Relaxed structures: Mg2AgAlS4

In Mg2AgAlS4, one Mg atom in 16 was replaced by Ca or Fe. All runs used one cell of 64 atoms, in which the atoms and the lattice relaxed.

Mg2AgAlS4 (I-42m), relaxed in GAM (VASP):
{"group": "I-42m", "cell": {"a": 5.794, "c": 10.783}, "sites": [["Ag", "2a", 0, 0, 0], ["Al", "2b", 0, 0, 0.5], ["Mg", "4d", 0, 0.5, 0.25], ["S", "8i", 0.2209, 0.2209, 0.3751]]}

Mg2AgAlS4 (I-42m), relaxed in r2SCAN+rVV10 (our DFT code):
{"group": "I-42m", "cell": {"a": 5.7, "c": 10.707}, "sites": [["Ag", "2a", 0, 0, 0], ["Al", "2b", 0, 0, 0.5], ["Mg", "4d", 0, 0.5, 0.25], ["S", "8i", 0.227, 0.227, 0.3772]]}

Mg2AgAlS4 (I-42m), relaxed in HSEsol (our DFT code):
{"group": "I-42m", "cell": {"a": 5.668, "c": 10.721}, "sites": [["Ag", "2a", 0, 0, 0], ["Al", "2b", 0, 0, 0.5], ["Mg", "4d", 0, 0.5, 0.25], ["S", "8i", 0.2279, 0.2279, 0.3778]]}

Ca substituting for Mg in Mg2AgAlS4 (I-42m), 1 in 16, relaxed in HSE06 (our DFT code):
{"group": "I-4", "cell": {"a": 11.498, "c": 21.576}, "sites": [["Ag", "8g", 0.0015, 0.7518, 0.1236], ["Ag", "8g", 0.0015, 0.7492, 0.6252], ["Al", "8g", 0.0002, 0.2506, 0.8759], ["Al", "8g", 0.0034, 0.7549, 0.3763], ["Ca", "2c", 0, 0.5, 0.25], ["Mg", "2a", 0, 0, 0], ["Mg", "2b", 0, 0, 0.5], ["Mg", "2d", 0, 0.5, 0.75], ["Mg", "4e", 0, 0, 0.2494], ["Mg", "4f", 0, 0.5, 0.0009], ["Mg", "8g", 0.2453, 0.7457, 0.7495], ["Mg", "8g", 0.2488, 0.2507, 0.4995], ["S", "8g", 0.1106, 0.6353, 0.8143], ["S", "8g", 0.1107, 0.3615, 0.4355], ["S", "8g", 0.1118, 0.1369, 0.3134], ["S", "8g", 0.112, 0.8618, 0.9375], ["S", "8g", 0.1123, 0.1379, 0.8141], ["S", "8g", 0.1129, 0.3629, 0.9374], ["S", "8g", 0.1151, 0.8667, 0.4379], ["S", "8g", 0.1248, 0.6482, 0.3181]]}

Ca substituting for Mg in Mg2AgAlS4 (I-42m), 1 in 16, relaxed in PBEsol (our DFT code):
{"group": "I-4", "cell": {"a": 11.363, "c": 21.625}, "sites": [["Ag", "8g", 0.0017, 0.251, 0.8739], ["Ag", "8g", 0.0018, 0.2489, 0.3754], ["Al", "8g", 0, 0.2497, 0.6259], ["Al", "8g", 0.0035, 0.2548, 0.1263], ["Ca", "2a", 0, 0, 0], ["Mg", "2b", 0, 0, 0.5], ["Mg", "2c", 0, 0.5, 0.25], ["Mg", "2d", 0, 0.5, 0.75], ["Mg", "4e", 0, 0, 0.2492], ["Mg", "4f", 0, 0.5, 0.5005], ["Mg", "8g", 0.2455, 0.2457, 0.4993], ["Mg", "8g", 0.249, 0.7508, 0.2495], ["S", "8g", 0.1128, 0.8635, 0.1847], ["S", "8g", 0.1128, 0.1333, 0.5651], ["S", "8g", 0.1139, 0.6348, 0.0643], ["S", "8g", 0.1144, 0.6356, 0.565], ["S", "8g", 0.1145, 0.3644, 0.6865], ["S", "8g", 0.1147, 0.8648, 0.6865], ["S", "8g", 0.1175, 0.3689, 0.187], ["S", "8g", 0.1263, 0.1459, 0.0686]]}

Ca substituting for Mg in Mg2AgAlS4 (I-42m), 1 in 16, relaxed in r2SCAN (our DFT code):
{"group": "I-4", "cell": {"a": 11.482, "c": 21.548}, "sites": [["Ag", "8g", 0.0015, 0.2491, 0.3754], ["Ag", "8g", 0.0017, 0.2515, 0.8738], ["Al", "8g", 0.0002, 0.7505, 0.6259], ["Al", "8g", 0.0035, 0.2549, 0.1263], ["Ca", "2a", 0, 0, 0], ["Mg", "2b", 0, 0, 0.5], ["Mg", "2c", 0, 0.5, 0.25], ["Mg", "2d", 0, 0.5, 0.75], ["Mg", "4e", 0, 0, 0.2491], ["Mg", "4f", 0, 0.5, 0.5006], ["Mg", "8g", 0.2453, 0.2457, 0.4993], ["Mg", "8g", 0.2488, 0.7507, 0.2495], ["S", "8g", 0.1109, 0.135, 0.5644], ["S", "8g", 0.111, 0.8618, 0.1853], ["S", "8g", 0.112, 0.6366, 0.0635], ["S", "8g", 0.1125, 0.3623, 0.6873], ["S", "8g", 0.1126, 0.6376, 0.5642], ["S", "8g", 0.1132, 0.8632, 0.6873], ["S", "8g", 0.1155, 0.3671, 0.1878], ["S", "8g", 0.1252, 0.148, 0.0682]]}

Ca substituting for Mg in Mg2AgAlS4 (I-42m), 1 in 16, relaxed in GAM (VASP):
{"group": "I-4", "cell": {"a": 11.637, "c": 21.613}, "sites": [["Ag", "8g", 0.0009, 0.2513, 0.8742], ["Ag", "8g", 0.0011, 0.2494, 0.3749], ["Al", "8g", 0.0003, 0.7505, 0.6259], ["Al", "8g", 0.0032, 0.2549, 0.1262], ["Ca", "2a", 0, 0, 0], ["Mg", "2b", 0, 0, 0.5], ["Mg", "2c", 0, 0.5, 0.25], ["Mg", "2d", 0, 0.5, 0.75], ["Mg", "4e", 0, 0, 0.2491], ["Mg", "4f", 0, 0.5, 0.5005], ["Mg", "8g", 0.2455, 0.2457, 0.4996], ["Mg", "8g", 0.2488, 0.7506, 0.2495], ["S", "8g", 0.1081, 0.1378, 0.5633], ["S", "8g", 0.1084, 0.8592, 0.1864], ["S", "8g", 0.1095, 0.6393, 0.0624], ["S", "8g", 0.1096, 0.3594, 0.6884], ["S", "8g", 0.1099, 0.6403, 0.5632], ["S", "8g", 0.1104, 0.8605, 0.6883], ["S", "8g", 0.1123, 0.3639, 0.1889], ["S", "8g", 0.1217, 0.1507, 0.0669]]}

Ca substituting for Mg in Mg2AgAlS4 (I-42m), 1 in 16, relaxed in r2SCAN+rVV10 (our DFT code):
{"group": "I-4", "cell": {"a": 11.445, "c": 21.458}, "sites": [["Ag", "8g", 0.0016, 0.249, 0.3754], ["Ag", "8g", 0.0018, 0.2514, 0.8738], ["Al", "8g", 0, 0.7505, 0.626], ["Al", "8g", 0.0036, 0.255, 0.1263], ["Ca", "2a", 0, 0, 0], ["Mg", "2b", 0, 0, 0.5], ["Mg", "2c", 0, 0.5, 0.25], ["Mg", "2d", 0, 0.5, 0.75], ["Mg", "4e", 0, 0, 0.2491], ["Mg", "4f", 0, 0.5, 0.5006], ["Mg", "8g", 0.2452, 0.2457, 0.4992], ["Mg", "8g", 0.2488, 0.7507, 0.2495], ["S", "8g", 0.1112, 0.8621, 0.1853], ["S", "8g", 0.1112, 0.1347, 0.5644], ["S", "8g", 0.1122, 0.6362, 0.0636], ["S", "8g", 0.1128, 0.6372, 0.5643], ["S", "8g", 0.1129, 0.3626, 0.6873], ["S", "8g", 0.1134, 0.8634, 0.6873], ["S", "8g", 0.116, 0.3675, 0.1878], ["S", "8g", 0.1256, 0.1478, 0.0682]]}

Ca substituting for Mg in Mg2AgAlS4 (I-42m), 1 in 16, relaxed in HSEsol (our DFT code):
{"group": "I-4", "cell": {"a": 11.377, "c": 21.494}, "sites": [["Ag", "8g", 0.0017, 0.7491, 0.6253], ["Ag", "8g", 0.0017, 0.7516, 0.1237], ["Al", "8g", 0.0001, 0.2505, 0.8759], ["Al", "8g", 0.0035, 0.7549, 0.3763], ["Ca", "2c", 0, 0.5, 0.25], ["Mg", "2a", 0, 0, 0], ["Mg", "2b", 0, 0, 0.5], ["Mg", "2d", 0, 0.5, 0.75], ["Mg", "4e", 0, 0, 0.2494], ["Mg", "4f", 0, 0.5, 0.0009], ["Mg", "8g", 0.2453, 0.7457, 0.7493], ["Mg", "8g", 0.2488, 0.2507, 0.4995], ["S", "8g", 0.1117, 0.6343, 0.8147], ["S", "8g", 0.1117, 0.3625, 0.435], ["S", "8g", 0.1128, 0.1359, 0.3139], ["S", "8g", 0.1132, 0.863, 0.937], ["S", "8g", 0.1133, 0.1368, 0.8146], ["S", "8g", 0.1138, 0.3639, 0.937], ["S", "8g", 0.1163, 0.8678, 0.4374], ["S", "8g", 0.1258, 0.6472, 0.3184]]}

Fe substituting for Mg in Mg2AgAlS4 (I-42m), 1 in 16, spin-polarized, relaxed in HSE06 (our DFT code):
{"group": "I-4", "cell": {"a": 11.432, "c": 21.539}, "sites": [["Ag", "8g", 0.0004, 0.2506, 0.1254], ["Ag", "8g", 0.0005, 0.2499, 0.6251], ["Al", "8g", 0.0001, 0.2498, 0.8746], ["Al", "8g", 0.0012, 0.2513, 0.3749], ["Fe", "2c", 0, 0.5, 0.25], ["Mg", "2a", 0, 0, 0], ["Mg", "2b", 0, 0, 0.5], ["Mg", "2d", 0, 0.5, 0.75], ["Mg", "4e", 0, 0, 0.2502], ["Mg", "4f", 0, 0.5, 0.5004], ["Mg", "8g", 0.248, 0.2518, 0.2496], ["Mg", "8g", 0.2494, 0.2502, 0.0003], ["S", "8g", 0.1091, 0.6333, 0.3128], ["S", "8g", 0.1124, 0.862, 0.4362], ["S", "8g", 0.113, 0.8634, 0.9361], ["S", "8g", 0.113, 0.3629, 0.9362], ["S", "8g", 0.1132, 0.1373, 0.3135], ["S", "8g", 0.1134, 0.1368, 0.8131], ["S", "8g", 0.1136, 0.6379, 0.8131], ["S", "8g", 0.1137, 0.3633, 0.4371]]}

Fe substituting for Mg in Mg2AgAlS4 (I-42m), 1 in 16, spin-polarized, relaxed in PBEsol (our DFT code):
{"group": "I-4", "cell": {"a": 11.291, "c": 21.562}, "sites": [["Ag", "8g", 0.0012, 0.7499, 0.3748], ["Ag", "8g", 0.0022, 0.7524, 0.8766], ["Al", "8g", 0.0002, 0.7494, 0.6242], ["Al", "8g", 0.0021, 0.7525, 0.1245], ["Fe", "2a", 0, 0, 0], ["Mg", "2b", 0, 0, 0.5], ["Mg", "2c", 0, 0.5, 0.25], ["Mg", "2d", 0, 0.5, 0.75], ["Mg", "4e", 0, 0, 0.2506], ["Mg", "4f", 0, 0.5, 0.0004], ["Mg", "8g", 0.2462, 0.7531, 0.9994], ["Mg", "8g", 0.2492, 0.7502, 0.7504], ["S", "8g", 0.1066, 0.1279, 0.0618], ["S", "8g", 0.1139, 0.3631, 0.1851], ["S", "8g", 0.1151, 0.8648, 0.6852], ["S", "8g", 0.1154, 0.3659, 0.6849], ["S", "8g", 0.1157, 0.6351, 0.0644], ["S", "8g", 0.1161, 0.6344, 0.5637], ["S", "8g", 0.1163, 0.1365, 0.5636], ["S", "8g", 0.1165, 0.8661, 0.1863]]}

Fe substituting for Mg in Mg2AgAlS4 (I-42m), 1 in 16, spin-polarized, relaxed in r2SCAN (our DFT code):
{"group": "I-4", "cell": {"a": 11.408, "c": 21.51}, "sites": [["Ag", "8g", 0.0007, 0.7499, 0.375], ["Ag", "8g", 0.001, 0.7515, 0.876], ["Al", "8g", 0.0001, 0.7495, 0.6245], ["Al", "8g", 0.0017, 0.7517, 0.1248], ["Fe", "2a", 0, 0, 0], ["Mg", "2b", 0, 0, 0.5], ["Mg", "2c", 0, 0.5, 0.25], ["Mg", "2d", 0, 0.5, 0.75], ["Mg", "4e", 0, 0, 0.2505], ["Mg", "4f", 0, 0.5, 0.0004], ["Mg", "8g", 0.2474, 0.7524, 0.9995], ["Mg", "8g", 0.2492, 0.7502, 0.7504], ["S", "8g", 0.1076, 0.1318, 0.0623], ["S", "8g", 0.1125, 0.362, 0.186], ["S", "8g", 0.1133, 0.8631, 0.686], ["S", "8g", 0.1135, 0.364, 0.6858], ["S", "8g", 0.1137, 0.637, 0.0636], ["S", "8g", 0.1139, 0.6363, 0.5631], ["S", "8g", 0.1142, 0.1378, 0.5631], ["S", "8g", 0.1144, 0.8638, 0.1871]]}

Fe substituting for Mg in Mg2AgAlS4 (I-42m), 1 in 16, spin-polarized, relaxed in GAM (VASP):
{"group": "I-4", "cell": {"a": 11.565, "c": 21.584}, "sites": [["Ag", "8g", 0.0005, 0.2511, 0.1254], ["Ag", "8g", 0.0005, 0.25, 0.625], ["Al", "8g", 0, 0.2496, 0.8745], ["Al", "8g", 0.0014, 0.2514, 0.3748], ["Fe", "2c", 0, 0.5, 0.25], ["Mg", "2a", 0, 0, 0], ["Mg", "2b", 0, 0, 0.5], ["Mg", "2d", 0, 0.5, 0.75], ["Mg", "4e", 0, 0, 0.2503], ["Mg", "4f", 0, 0.5, 0.5004], ["Mg", "8g", 0.248, 0.2518, 0.2498], ["Mg", "8g", 0.2494, 0.2502, 0.0003], ["S", "8g", 0.1063, 0.6354, 0.3117], ["S", "8g", 0.1099, 0.8595, 0.4371], ["S", "8g", 0.1104, 0.3603, 0.9371], ["S", "8g", 0.1106, 0.861, 0.937], ["S", "8g", 0.1108, 0.1397, 0.3126], ["S", "8g", 0.111, 0.1391, 0.8122], ["S", "8g", 0.1113, 0.6403, 0.8122], ["S", "8g", 0.1113, 0.3608, 0.4381]]}

Fe substituting for Mg in Mg2AgAlS4 (I-42m), 1 in 16, spin-polarized, relaxed in r2SCAN+rVV10 (our DFT code):
{"group": "I-4", "cell": {"a": 11.372, "c": 21.427}, "sites": [["Ag", "8g", 0.0007, 0.7499, 0.375], ["Ag", "8g", 0.0011, 0.7517, 0.8761], ["Al", "8g", 0.0001, 0.7495, 0.6244], ["Al", "8g", 0.0018, 0.7517, 0.1248], ["Fe", "2a", 0, 0, 0], ["Mg", "2b", 0, 0, 0.5], ["Mg", "2c", 0, 0.5, 0.25], ["Mg", "2d", 0, 0.5, 0.75], ["Mg", "4e", 0, 0, 0.2506], ["Mg", "4f", 0, 0.5, 0.0004], ["Mg", "8g", 0.2473, 0.7525, 0.9995], ["Mg", "8g", 0.2492, 0.7502, 0.7504], ["S", "8g", 0.1077, 0.1315, 0.0623], ["S", "8g", 0.1128, 0.3622, 0.1859], ["S", "8g", 0.1136, 0.8633, 0.686], ["S", "8g", 0.1138, 0.3644, 0.6857], ["S", "8g", 0.1141, 0.6367, 0.0636], ["S", "8g", 0.1143, 0.636, 0.5631], ["S", "8g", 0.1145, 0.1376, 0.5631], ["S", "8g", 0.1147, 0.8642, 0.1871]]}

Fe substituting for Mg in Mg2AgAlS4 (I-42m), 1 in 16, spin-polarized, relaxed in HSEsol (our DFT code):
{"group": "I-4", "cell": {"a": 11.313, "c": 21.448}, "sites": [["Ag", "8g", 0.0007, 0.7499, 0.375], ["Ag", "8g", 0.0007, 0.7509, 0.8757], ["Al", "8g", 0.0001, 0.7497, 0.6245], ["Al", "8g", 0.0015, 0.7515, 0.1248], ["Fe", "2a", 0, 0, 0], ["Mg", "2b", 0, 0, 0.5], ["Mg", "2c", 0, 0.5, 0.25], ["Mg", "2d", 0, 0.5, 0.75], ["Mg", "4e", 0, 0, 0.2505], ["Mg", "4f", 0, 0.5, 0.0003], ["Mg", "8g", 0.2477, 0.7521, 0.9996], ["Mg", "8g", 0.2493, 0.7502, 0.7503], ["S", "8g", 0.1092, 0.1317, 0.0628], ["S", "8g", 0.1132, 0.3628, 0.1857], ["S", "8g", 0.114, 0.8639, 0.6857], ["S", "8g", 0.1141, 0.3645, 0.6856], ["S", "8g", 0.1144, 0.6362, 0.0639], ["S", "8g", 0.1145, 0.6358, 0.5635], ["S", "8g", 0.1148, 0.137, 0.5635], ["S", "8g", 0.1149, 0.8645, 0.1867]]}
